Relaxed structures from a DFT study of an O vacancy near the interface of amorphous Al2O3 on amorphous InGaZnO4

They can include metastable forms and reference structures, such as a clean host or a free molecule. Learned potentials proposed many of the starting structures, and made any amorphous part.

A periodic cell (Al52Ga20In20O157Zn20, charge +2), relaxed in r2SCAN:
269
Lattice="11 0 0 0 11 0 0 0 25.6374" pbc="T T T"
O 7.579 9.482 0.243
Ga 8.316 3.77 0.281
O 0.289 9.932 0.265
In 2.606 3.983 0.467
O 5.69 7.199 0.625
Zn 6.951 0.257 0.679
Zn 3.552 0.552 0.683
Ga 5.718 5.324 1.043
O 8.973 5.364 1.043
O 5.87 3.269 1.146
In 10.952 6.17 1.138
In 3.59 7.534 1.105
O 1.409 7.734 1.146
In 9.421 9.104 1.051
O 3.865 5.392 1.371
O 3.091 2.234 1.622
O 9.123 2.706 1.588
Zn 0.027 2.943 1.625
O 3.339 9.841 1.628
O 0.435 1.013 1.742
Zn 1.463 9.647 1.865
O 0.921 4.549 2.189
O 5.824 0.319 2.365
Ga 5.769 2.159 2.533
O 8.786 10.638 2.455
O 9.631 7.572 2.56
O 6.409 5.64 2.844
Zn 8.431 5.859 2.872
Ga 10.359 0.36 3.049
O 4.284 7.757 3.135
Ga 2.816 2.085 3.415
Zn 8.832 2.964 3.462
O 0.373 9.78 3.514
In 4.262 9.948 3.516
O 7.139 2.189 3.773
O 4.567 2.775 3.829
O 1.058 6.82 3.773
Zn 4.926 4.79 3.854
Ga 1.343 4.974 3.961
Ga 10.7 8.039 4.01
In 7.357 10.985 4.079
O 2.891 0.436 4.177
O 9.319 4.637 4.237
O 1.63 3.099 4.343
In 6.006 7.401 4.332
Zn 2.866 7.226 4.364
O 10.084 1.523 4.452
O 5.993 9.478 4.543
O 3.195 5.285 4.59
Zn 1.583 10.253 5.025
O 7.887 7.034 5.077
O 2.967 8.937 5.226
Ga 5.697 2.539 5.406
O 6.102 4.359 5.474
O 8.678 10.111 5.517
Zn 0.077 3.046 5.582
O 10.647 8.224 5.828
O 6.583 1.015 5.854
O 0.817 4.98 5.9
In 8.217 5.105 5.906
O 5.046 6.964 6.204
In 9.766 0.596 6.408
In 2.756 4.111 6.36
O 4.105 2.393 6.494
Zn 0.257 6.594 6.746
In 8.637 8.325 6.663
O 0.806 10.809 6.742
O 9.718 2.658 6.984
In 3.858 8.4 7.05
Zn 2.668 0.997 7.07
O 1.442 2.573 7.096
Zn 5.587 5.434 7.312
O 9.354 6.389 7.396
O 4.165 10.517 7.427
In 6.312 10.892 7.508
O 7.374 4.485 7.718
O 1.746 7.732 7.678
Ga 0.777 9.322 7.865
O 7.058 8.994 8.02
O 8.381 0.496 8.061
O 3.975 4.527 8.059
In 8.034 2.613 8.354
Ga 4.385 2.716 8.409
O 6.046 1.87 8.495
O 10.081 9.096 8.633
In 0.209 3.043 8.71
Zn 8.412 5.615 8.973
O 3.172 1.364 9.069
O 5.939 6.111 9.234
O 4.237 8.518 9.167
O 1.9 9.852 9.343
Ga 3.798 10.428 9.339
O 9.387 3.906 9.491
O 10.731 1.241 9.709
Zn 2.244 7.705 9.67
In 6.28 8.109 9.747
O 1.642 3.937 9.913
In 9.169 10.915 9.88
Zn 1.354 0.443 10.237
Ga 9.982 7.941 10.156
Ga 4.716 5.245 10.296
O 8.311 7.103 10.266
O 4.671 3.312 10.352
O 0.485 6.973 10.444
O 5.315 10.81 10.378
Zn 5.967 1.614 10.498
O 7.937 1.587 10.597
O 3.216 6.37 10.695
Ga 2.866 2.948 10.938
O 9.756 9.473 11.289
In 9.151 3.062 11.422
O 2.171 1.401 11.585
In 1.224 5.272 11.561
O 3.293 9.246 11.837
O 5.868 8.455 11.934
O 5.435 5.877 11.979
Zn 7.502 6.304 12.031
Ga 4.198 7.465 11.959
O 10.929 3.46 12.202
Zn 4.871 10.399 12.306
O 2.871 4.111 12.391
O 8.092 4.534 12.376
O 4.362 1.232 13.01
Ga 9.794 8.928 13.068
O 8.276 7.808 13.196
Ga 2.415 1.317 13.383
Zn 4.332 4.835 13.382
O 0.521 8.221 13.43
Ga 2.287 9.004 13.373
O 3.255 7.218 13.492
O 0.527 5.463 13.563
O 7.684 2.017 13.731
Ga 6.643 8.483 13.748
Ga 5.784 1.975 13.896
O 1.72 10.719 13.948
Al 0.134 3.772 13.966
O 5.883 3.797 14.009
Al 7.755 3.946 14.007
O 6.198 10.237 14.057
O 1.202 2.365 14.276
O 9.57 10.071 14.49
Al 0.611 6.842 14.594
O 9.475 3.502 14.757
In 9.181 1.136 15.013
O 7.538 5.487 14.978
O 3.125 9.085 15.141
O 5.767 7.551 15.177
O 4.167 5.606 15.328
Al 3.653 7.386 15.323
O 10.179 7.199 15.539
O 5.417 1.444 15.644
O 1.959 6.645 15.671
Al 2.021 10.325 15.743
Al 6.179 10.864 15.73
Al 5.889 5.622 15.767
O 3.123 3.327 15.854
Al 9.851 8.976 15.928
O 0.674 4.154 15.986
Al 1.456 2.429 16.096
Al 2.469 4.967 16.077
Al 8.611 6.472 16.066
O 7.835 0.161 16.315
O 2.341 0.929 16.321
O 8.212 8.288 16.271
O 0.46 9.623 16.382
O 10.611 1.802 16.479
Al 4.618 2.756 16.578
Al 9.922 3.534 16.644
O 5.796 4.089 16.81
O 5.507 9.662 16.795
Al 6.563 8.198 16.91
O 8.986 5.053 17.108
O 8.119 2.686 17.173
O 6.801 6.381 17.27
O 3.966 7.547 17.293
Al 7.372 4.218 17.591
O 2.724 10.064 17.681
Al 7.876 1.074 17.845
O 2.52 5.134 17.845
Al 4.185 9.196 17.861
O 4.255 1.955 18.073
O 1.554 2.527 18.057
Al 0.964 9.512 18.116
Al 2.638 0.985 18.202
Al 2.748 6.789 18.362
O 10.336 3.457 18.488
O 1.386 7.864 18.546
O 6.444 0.471 18.668
Al 10.899 1.737 18.662
Al 1.196 4.234 18.698
O 6.788 8.453 18.692
O 10.231 9.049 18.658
O 0.899 0.168 18.824
O 9.334 0.767 18.779
O 0.158 5.671 18.938
Al 7.246 6.739 19.108
Al 9.493 4.976 19.242
O 7.526 4.657 19.292
O 8.979 6.758 19.278
Al 10.721 7.375 19.294
Al 5.095 1.434 19.559
O 4.57 9.257 19.632
Al 9.489 10.26 19.7
Al 6.385 9.899 19.81
O 3.319 0.759 19.948
O 3.481 6.68 19.971
O 5.98 6.317 20.282
O 0.475 1.891 20.446
O 1.93 4.184 20.372
O 6.016 2.737 20.476
O 7.992 10.147 20.528
Al 1.004 0.17 20.726
Al 6.181 4.564 20.768
Al 4.885 7.687 20.751
O 2.021 9.676 20.835
O 5.579 0.274 20.925
O 9.787 4.663 20.972
O 0.098 7.422 21.03
Al 3.738 10.312 21.01
Al 2.978 5.428 21.093
O 10.449 10.389 21.119
Al 1.326 2.95 21.506
O 6.249 8.695 21.452
O 4.421 4.534 21.634
Al 6.628 1.6 21.836
Al 0.079 5.74 21.843
Al 1.644 8.135 21.785
O 3.653 8.301 21.985
O 1.861 6.27 22.172
Al 7.605 9.578 22.157
O 8.281 2.312 22.262
O 7.203 4.837 22.283
Al 8.868 4.153 22.401
O 1.034 0.458 22.537
O 2.728 2.43 22.516
O 0.49 3.97 22.646
O 3.871 10.891 22.794
Al 4.178 3.338 22.914
Al 10.626 10.24 22.891
O 7.019 0.075 23.032
O 9.085 9.065 23.009
O 5.626 2.341 23.139
O 9.819 5.911 23.129
Al 2.495 0.837 23.323
O 0.782 8.849 23.29
O 5.043 6.465 23.526
Al 4.166 7.939 23.627
Al 6.591 5.772 23.671
Al 9.306 7.449 23.773
Al 5.367 10.845 23.756
Al 8.722 1.702 23.883
O 10.028 0.53 24.204
O 9.334 3.526 24.198
O 7.596 7.168 24.185
O 5.389 9.135 24.247
Al 0.115 3.957 24.331
O 4.098 3.504 24.675
O 2.859 8.06 24.778
O 2.157 0.534 24.982
Al 5.738 2.652 25.015
Al 1.074 8.414 25.026
O 6.713 4.625 25.063
O 7.521 1.956 25.19
O 1.023 5.171 25.21
O 10.286 7.68 25.244
Al 6.579 8.229 25.192
O 5.211 0.818 25.256
O 0.614 2.602 25.344
Al 0.459 0.768 25.511

A periodic cell (Al52Ga20In20O157Zn20), relaxed in r2SCAN:
269
Lattice="11 0 0 0 11 0 0 0 25.6374" pbc="T T T"
O 7.583 9.486 0.222
O 0.296 9.925 0.246
Ga 8.314 3.762 0.314
In 2.582 3.948 0.487
Zn 6.961 0.259 0.686
Zn 3.569 0.541 0.679
O 5.721 7.191 0.675
In 9.422 9.098 1.048
Ga 5.699 5.3 1.081
O 8.974 5.337 1.107
In 3.586 7.511 1.078
O 1.4 7.725 1.142
O 5.85 3.228 1.18
In 10.955 6.151 1.179
O 3.844 5.385 1.317
O 3.089 2.206 1.639
O 9.096 2.669 1.607
Zn 10.998 2.899 1.642
O 3.353 9.81 1.587
O 0.419 0.977 1.745
Zn 1.476 9.647 1.852
O 0.933 4.476 2.19
O 5.822 0.288 2.349
O 8.792 10.614 2.45
O 9.637 7.554 2.537
Ga 5.794 2.12 2.582
O 6.381 5.545 2.876
Zn 8.438 5.827 2.961
Ga 10.365 0.31 3.082
O 4.275 7.691 3.096
Ga 2.822 2.022 3.43
Zn 8.845 2.883 3.503
O 0.393 9.733 3.499
In 4.268 9.875 3.485
O 1.031 6.716 3.718
O 7.16 2.087 3.825
O 4.576 2.673 3.897
Zn 4.959 4.688 3.968
Ga 1.325 4.87 3.982
Ga 10.721 7.991 3.977
O 2.891 0.35 4.13
In 7.36 10.922 4.117
O 9.334 4.553 4.267
Zn 2.85 7.119 4.279
In 6.001 7.312 4.299
O 1.622 3 4.374
O 10.1 1.472 4.485
O 6.019 9.378 4.454
O 3.185 5.186 4.581
O 7.902 6.89 4.988
Zn 1.599 10.2 5.037
O 2.943 8.834 5.135
Ga 5.655 2.415 5.523
O 6.122 4.221 5.539
O 8.748 10.061 5.458
Zn 0.093 2.961 5.663
O 10.621 8.124 5.779
O 6.519 0.875 5.926
O 0.824 4.902 5.904
In 8.228 4.984 5.954
O 5.025 6.821 6.136
In 2.762 4.036 6.399
In 9.749 0.543 6.467
O 4.096 2.315 6.624
In 8.624 8.238 6.577
Zn 0.239 6.523 6.735
O 0.8 10.742 6.725
O 9.688 2.621 7.028
In 3.831 8.28 6.951
Zn 2.676 0.919 7.153
O 1.454 2.52 7.187
O 4.075 10.386 7.339
Zn 5.594 5.376 7.378
O 9.352 6.296 7.375
O 1.697 7.667 7.608
In 6.275 10.805 7.651
O 7.379 4.421 7.785
O 6.985 8.8 7.771
Ga 0.77 9.282 7.885
O 8.364 0.409 8.093
O 3.947 4.494 8.07
In 8.032 2.541 8.476
Ga 4.346 2.685 8.604
O 10.06 9.033 8.599
O 6.027 1.867 8.669
In 0.201 3.001 8.812
Zn 8.468 5.528 9.005
O 4.142 8.305 9.06
O 3.261 1.134 9.17
O 5.87 6.085 9.271
Ga 3.815 10.196 9.261
O 1.883 9.726 9.363
O 10.91 1.05 9.485
O 9.376 3.815 9.621
Zn 2.182 7.582 9.582
In 6.256 8.129 9.633
O 5.668 10.36 9.795
In 9.306 10.864 9.892
O 1.623 3.836 10.052
Ga 9.939 7.881 10.12
Zn 1.57 0.451 10.205
O 8.255 7.082 10.192
Ga 4.601 5.25 10.311
O 0.412 6.862 10.344
O 4.449 3.383 10.412
Zn 6.109 1.208 10.555
O 8.077 1.467 10.586
O 3.13 6.39 10.757
Ga 2.806 2.93 11.267
O 9.751 9.368 11.281
In 9.055 2.973 11.643
In 1.164 5.277 11.584
O 2.025 1.36 11.779
O 3.382 9.364 11.792
Zn 7.414 6.322 11.934
Ga 4.197 7.486 11.949
O 5.373 5.893 11.986
O 5.883 8.447 11.956
O 5.215 1.2 12.229
O 10.884 3.488 12.299
O 8.121 4.641 12.406
Zn 4.992 10.304 12.409
O 2.81 4.228 12.545
Ga 0.727 1.223 13.145
Ga 9.799 8.845 13.066
O 8.283 7.712 13.176
Ga 2.298 9.129 13.315
Zn 4.354 4.85 13.436
O 0.567 8.236 13.358
O 3.259 7.369 13.493
Ga 5.989 2.022 13.647
O 7.862 2.193 13.593
O 0.498 5.57 13.57
Ga 6.701 8.432 13.764
O 1.545 10.73 13.933
O 5.914 3.821 13.997
O 6.272 10.191 14.046
Al 0.065 3.946 14.077
Al 7.779 4.084 14.05
O 1.109 2.547 14.34
O 9.472 9.862 14.532
Al 0.669 6.937 14.585
In 9.421 1.036 14.707
O 9.441 3.793 14.866
O 7.49 5.586 15.047
O 3.16 9.239 15.101
O 5.773 7.617 15.226
O 4.164 5.706 15.327
Al 3.666 7.512 15.31
O 5.392 1.462 15.352
O 10.238 7.218 15.56
O 1.994 6.76 15.686
Al 1.99 10.438 15.668
Al 6.241 10.934 15.654
Al 5.857 5.71 15.841
O 3.127 3.418 15.852
Al 8.687 6.481 16.043
Al 9.87 8.957 16.006
Al 1.458 2.535 16.096
O 0.699 4.287 16.071
Al 2.485 5.056 16.088
O 7.893 0.335 16.172
O 2.292 1.007 16.318
Al 4.651 2.761 16.401
O 8.241 8.234 16.375
O 0.48 9.672 16.373
O 10.613 1.898 16.534
Al 9.853 3.575 16.682
O 5.787 4.11 16.771
O 5.58 9.761 16.789
Al 6.563 8.228 16.937
O 8.114 2.814 17.248
O 8.96 5.154 17.206
O 3.979 7.668 17.283
O 6.669 6.404 17.379
Al 7.316 4.324 17.63
Al 7.951 1.148 17.749
O 2.756 10.159 17.686
Al 4.224 9.317 17.832
O 4.352 1.928 17.913
O 2.545 5.236 17.857
Al 2.675 1.067 18.147
O 1.601 2.609 18.076
Al 1.002 9.593 18.089
Al 2.766 6.892 18.349
O 10.359 3.535 18.514
O 6.537 0.536 18.634
Al 10.925 1.8 18.601
O 1.405 7.96 18.57
O 10.229 9.107 18.604
Al 1.187 4.322 18.653
O 6.784 8.514 18.718
O 0.914 0.223 18.83
O 9.36 0.817 18.752
O 0.151 5.767 18.91
Al 9.493 5.06 19.225
Al 7.235 6.796 19.154
O 7.495 4.75 19.339
O 8.971 6.843 19.35
Al 10.724 7.455 19.295
Al 5.166 1.52 19.459
O 4.583 9.355 19.626
Al 9.504 10.318 19.669
Al 6.417 9.981 19.786
O 3.383 0.903 19.88
O 3.49 6.753 19.958
O 0.476 1.934 20.441
O 1.905 4.266 20.36
O 5.979 6.403 20.356
O 6.018 2.812 20.456
O 8.018 10.188 20.524
Al 0.994 0.222 20.72
Al 4.873 7.779 20.746
Al 6.183 4.635 20.787
O 5.605 0.362 20.873
O 2.093 9.781 20.86
Al 3.787 10.489 20.941
O 9.799 4.72 20.957
O 0.136 7.491 21.024
Al 2.979 5.491 21.074
O 10.466 10.393 21.099
Al 1.321 3.012 21.479
O 6.224 8.789 21.471
O 4.41 4.588 21.642
Al 6.622 1.668 21.82
Al 0.087 5.793 21.826
Al 1.69 8.192 21.784
O 3.639 8.256 22.014
Al 7.613 9.626 22.146
O 1.857 6.296 22.176
O 8.288 2.349 22.258
O 7.212 4.864 22.308
Al 8.894 4.201 22.395
O 1.02 0.493 22.543
O 2.72 2.466 22.498
O 0.468 3.987 22.649
O 3.896 10.947 22.758
Al 4.168 3.379 22.916
Al 10.633 10.259 22.881
O 7.008 0.112 23.02
O 9.082 9.088 23.003
O 5.635 2.408 23.131
O 9.814 5.947 23.106
Al 2.496 0.867 23.308
O 0.792 8.878 23.287
O 5.046 6.445 23.626
Al 4.162 7.913 23.641
Al 6.6 5.763 23.716
Al 5.371 10.833 23.749
Al 9.297 7.471 23.77
Al 8.719 1.728 23.879
O 10.018 0.544 24.2
O 9.331 3.55 24.214
O 7.599 7.168 24.204
Al 0.115 3.952 24.339
O 5.373 9.128 24.262
O 4.077 3.484 24.685
O 2.843 8.048 24.772
O 2.169 0.546 24.97
Al 5.729 2.651 25.025
Al 1.061 8.404 25.021
O 6.709 4.609 25.104
O 5.214 0.818 25.235
O 7.518 1.961 25.189
O 1.005 5.166 25.228
O 10.283 7.675 25.238
Al 6.57 8.222 25.209
O 0.609 2.592 25.352
Al 0.464 0.757 25.507

A periodic cell (Al52Ga20In20O157Zn20), relaxed in r2SCAN:
269
Lattice="11 0 0 0 11 0 0 0 25.6374" pbc="T T T"
O 7.591 9.487 0.204
O 0.306 9.93 0.238
Ga 8.303 3.772 0.326
In 2.578 3.948 0.475
Zn 6.998 0.265 0.711
Zn 3.59 0.544 0.701
O 5.715 7.179 0.663
In 9.428 9.111 1.043
Ga 5.691 5.29 1.081
O 8.959 5.351 1.109
In 3.576 7.506 1.091
O 1.397 7.731 1.138
O 5.872 3.234 1.168
In 10.944 6.165 1.187
O 3.838 5.379 1.298
O 3.064 2.214 1.624
O 9.087 2.678 1.609
Zn 10.989 2.905 1.65
O 3.35 9.805 1.58
O 0.403 0.984 1.744
Zn 1.474 9.655 1.861
O 0.916 4.49 2.176
O 5.802 0.314 2.319
O 8.767 10.643 2.412
O 9.618 7.57 2.527
Ga 5.788 2.138 2.579
O 6.356 5.537 2.877
Zn 8.416 5.846 2.97
Ga 10.336 0.326 3.08
O 4.214 7.675 3.107
Ga 2.787 2.047 3.419
Zn 8.819 2.891 3.506
O 0.366 9.75 3.486
In 4.236 9.878 3.494
O 1 6.738 3.708
O 7.141 2.092 3.84
O 4.541 2.709 3.848
Zn 4.923 4.702 3.988
Ga 1.292 4.89 3.965
Ga 10.689 8.012 3.977
O 2.847 0.362 4.083
In 7.313 10.916 4.087
O 9.298 4.56 4.272
Zn 2.804 7.153 4.328
In 5.958 7.294 4.292
O 6.018 9.335 4.335
O 1.569 3.016 4.358
O 10.054 1.474 4.486
O 3.142 5.213 4.577
O 7.867 6.908 4.978
Zn 1.569 10.238 5.035
O 2.935 8.88 5.162
O 8.684 10.061 5.438
Ga 5.581 2.407 5.485
O 6.096 4.198 5.548
Zn 0.015 2.984 5.648
O 6.203 0.737 5.772
O 10.605 8.169 5.77
O 0.761 4.924 5.874
In 8.161 5.008 5.944
O 4.979 6.851 6.148
In 2.667 4.099 6.392
In 9.655 0.532 6.48
O 3.962 2.379 6.517
In 8.576 8.275 6.605
Zn 0.203 6.552 6.717
O 0.731 10.777 6.713
O 9.63 2.61 7.03
In 3.82 8.331 7.001
Zn 2.567 0.965 7.156
O 1.357 2.531 7.182
O 9.319 6.318 7.306
Zn 5.572 5.495 7.448
O 3.898 10.466 7.429
O 1.7 7.659 7.597
In 6.13 10.87 7.636
O 6.81 8.843 7.731
O 7.327 4.543 7.831
Ga 0.723 9.254 7.799
O 8.208 0.491 8.03
O 3.899 4.575 8.034
O 5.941 1.906 8.439
Ga 4.322 2.77 8.41
O 10.013 8.95 8.434
In 7.954 2.625 8.456
In 0.117 2.786 8.833
Zn 8.568 5.599 8.975
O 4.031 8.362 9.116
O 3.191 1.39 9.179
Ga 3.56 10.288 9.336
O 5.806 6.189 9.374
O 1.697 9.817 9.354
O 9.454 3.922 9.551
Zn 2.206 7.535 9.594
In 6.255 8.241 9.687
O 5.353 10.531 9.927
O 10.324 1.188 9.998
O 1.592 3.72 10.015
Ga 10.014 8.027 10.055
In 8.523 10.819 10.074
O 8.373 7.129 10.208
O 4.521 3.328 10.325
Ga 4.611 5.197 10.345
O 0.404 6.86 10.304
Zn 5.773 1.573 10.52
O 7.691 1.873 10.512
Zn 0.646 10.895 10.616
Ga 2.787 2.504 10.788
O 3.015 6.199 10.815
O 10.273 9.479 11.279
In 1.06 5.18 11.423
O 1.91 1.009 11.505
In 9.157 2.945 11.454
O 3.391 9.169 11.762
Zn 7.944 6.369 11.961
O 5.869 8.264 12.032
Zn 5.083 10.179 11.994
O 5.142 5.629 12.125
Ga 4.152 7.27 12.057
O 5.231 1.052 12.312
O 10.885 3.542 12.299
O 8.209 4.592 12.397
O 2.963 3.084 12.673
Ga 9.992 8.951 13.017
Ga 2.004 1.528 13.244
O 8.441 7.863 13.162
Zn 4.38 4.276 13.316
Ga 2.453 9.125 13.358
O 0.822 5.451 13.543
O 0.702 8.299 13.455
O 8.111 1.996 13.607
O 3.19 7.308 13.582
Ga 6.212 1.714 13.669
Ga 6.75 8.44 13.742
O 6.072 3.546 13.955
Al 7.841 3.994 14.011
O 1.913 10.83 13.974
Al 0.091 3.892 14.065
O 6.494 10.198 14.108
O 0.724 2.208 14.38
Al 0.848 6.887 14.525
O 9.713 10.046 14.479
O 9.473 3.741 14.887
In 9.49 1.103 14.968
O 7.54 5.538 14.974
O 5.843 7.564 15.215
O 3.26 9.155 15.181
O 4.203 5.608 15.303
Al 3.709 7.417 15.349
O 5.497 1.368 15.416
O 10.315 7.171 15.407
O 3.138 3.302 15.737
Al 2.132 10.375 15.748
Al 6.349 10.854 15.73
Al 5.902 5.685 15.773
O 2.034 6.688 15.78
Al 8.766 6.448 15.947
Al 9.979 8.928 15.877
O 0.747 4.197 15.965
Al 1.418 2.47 16.133
Al 2.563 4.976 16.064
O 7.99 0.275 16.296
O 2.299 0.983 16.35
O 8.341 8.214 16.288
Al 4.705 2.702 16.371
O 0.553 9.636 16.37
O 10.605 1.875 16.628
Al 9.865 3.583 16.723
O 5.829 4.076 16.716
O 5.643 9.679 16.81
Al 6.662 8.175 16.919
O 9.019 5.16 17.162
O 8.146 2.813 17.266
O 6.746 6.353 17.345
O 4.031 7.584 17.3
Al 7.342 4.354 17.599
O 2.807 10.125 17.673
Al 7.975 1.158 17.834
O 2.587 5.143 17.844
Al 4.266 9.24 17.824
O 4.362 1.936 17.917
O 1.612 2.594 18.078
Al 1.032 9.567 18.11
Al 2.702 1.052 18.172
Al 2.782 6.822 18.328
O 10.391 3.532 18.529
O 6.542 0.514 18.636
O 1.448 7.927 18.558
Al 10.947 1.789 18.67
Al 1.234 4.294 18.702
O 6.863 8.474 18.7
O 10.29 9.101 18.655
O 0.96 0.213 18.833
O 9.385 0.827 18.83
O 0.203 5.745 18.918
Al 7.285 6.763 19.155
O 7.545 4.738 19.321
Al 9.533 5.049 19.252
Al 10.771 7.438 19.307
O 9.021 6.821 19.354
Al 5.181 1.497 19.465
O 4.619 9.309 19.613
Al 9.53 10.297 19.702
Al 6.441 9.934 19.787
O 3.411 0.873 19.882
O 3.502 6.711 19.951
O 5.999 6.369 20.325
O 6.053 2.786 20.447
O 1.938 4.235 20.387
O 0.514 1.92 20.459
O 8.035 10.169 20.531
Al 1.028 0.2 20.74
Al 4.892 7.739 20.741
Al 6.203 4.608 20.785
O 5.621 0.328 20.87
O 2.117 9.758 20.851
O 9.834 4.698 20.973
O 0.171 7.467 21.034
Al 3.82 10.452 20.951
Al 3.006 5.472 21.093
O 10.493 10.391 21.122
O 6.255 8.749 21.449
Al 1.347 2.991 21.517
O 4.439 4.559 21.632
Al 6.643 1.638 21.828
Al 1.714 8.179 21.797
Al 0.117 5.779 21.857
O 3.664 8.249 22.003
O 1.89 6.281 22.194
Al 7.624 9.603 22.155
O 8.306 2.334 22.26
O 7.232 4.858 22.296
Al 8.906 4.191 22.405
O 1.055 0.483 22.55
O 2.752 2.448 22.506
O 0.497 3.984 22.668
O 3.916 10.926 22.761
Al 4.195 3.367 22.921
Al 10.652 10.255 22.902
O 7.012 0.088 23.013
O 9.099 9.078 23.004
O 5.658 2.396 23.125
O 9.826 5.941 23.111
Al 2.527 0.852 23.326
O 0.813 8.873 23.288
O 5.052 6.426 23.579
Al 4.173 7.896 23.641
Al 6.608 5.756 23.707
Al 9.303 7.463 23.778
Al 5.385 10.818 23.765
Al 8.744 1.735 23.89
O 10.039 0.546 24.196
O 9.338 3.552 24.212
O 7.602 7.164 24.196
O 5.386 9.108 24.252
Al 0.117 3.959 24.354
O 4.094 3.48 24.682
O 2.853 8.032 24.767
O 2.186 0.548 24.983
Al 5.743 2.64 25.023
Al 1.073 8.401 25.027
O 6.716 4.606 25.088
O 5.221 0.816 25.23
O 7.531 1.952 25.185
O 1.001 5.18 25.228
O 10.288 7.679 25.236
Al 6.58 8.215 25.217
O 0.615 2.597 25.354
Al 0.481 0.761 25.518
